CuGa3Bi2Te2 (P-4m2)

CuGa3Bi2Te2 was modelled from CuGa3As2Te2 (P-4m2; itself a constructed crystal) by replacing As by Bi.

The geometry is from r2SCAN (our DFT code, 500 eV cutoff) under symmetry constraints. Values from PBEsol (our DFT code) follow a separate relaxation.

Computing times, on virtual CPUs of a shared AMD EPYC server
Method | k-points | One run
r2SCAN (our DFT code) | 6×6×2 | 50 s on 1 CPU
PBEsol (our DFT code) | 6×6×2 | 20 s on 1 CPU
r2SCAN+rVV10 (our DFT code) | 6×6×2 | 29 s on 1 CPU
MVS (VASP) | 6×6×2 | not given
B1WC (VASP) | 3×3×1 | not given
HSE06 (VASP) | 3×3×1 | not given
One run is the wall time to compute the 8-atom cell from scratch, at fixed geometry with those k-points, plus any analysis of its bands, orbitals and charges, which differs between methods.

For the thermal conductivity, force constants were fitted to randomly displaced supercells, with k-meshes of their own, for the phonons' Boltzmann equation with three-phonon, four-phonon and isotope scattering. The crystal is perfect, ordered and at its 0 K volume, and conduction and scattering by electrons are left out. With r2SCAN or PBEsol, half of about 90 measured crystals came within a fifth and nine in ten within a factor of 2, not counting the softest and most anharmonic, for which no value is given. Where a gap was too narrow for Born charges, long-range dipole forces are left out, which in tests changed a value by up to about 10%. A learned potential lacks long-range dipole forces, and is typically 10 to 25% from DFT. A review of the runs doubts the band gap from B1WC (VASP), as the run may have ended in a false, metastable or unconverged electronic or spin state. A review of the runs doubts the band gap from B1WC (VASP), as the k-mesh, or the interpolation on it, may be too coarse.

The crystal is tetragonal (P-4m2). Its primitive cell in extended XYZ format, in Å:
8
Lattice="4.4013 0 0 0 4.4013 0 0 0 12.2795" pbc="T T T"
Cu 0 0 0
Ga 0 0 6.14
Ga 2.201 2.201 2.929
Ga 2.201 2.201 9.351
Bi 0 2.201 4.531
Bi 2.201 0 7.749
Te 0 2.201 10.923
Te 2.201 0 1.357

At 0 K, r2SCAN finds no imaginary vibration at the zone centre.

Formation energy (eV/atom): r2SCAN gives −0.163, PBEsol gives −0.071
Volume per atom (Å³): r2SCAN gives 29.73, PBEsol gives 29.24
Mean lattice thermal conductivity at 300 K (W/(m K)): r2SCAN gives 9.2, PBEsol gives 7.2
Bulk modulus (GPa): PBEsol gives 47

It has no band gap in r2SCAN. The hybrid B1WC in the program VASP disagrees on the band gap, giving 0.43 eV. MVS in the program VASP disagrees on the band gap, giving 0.33 eV.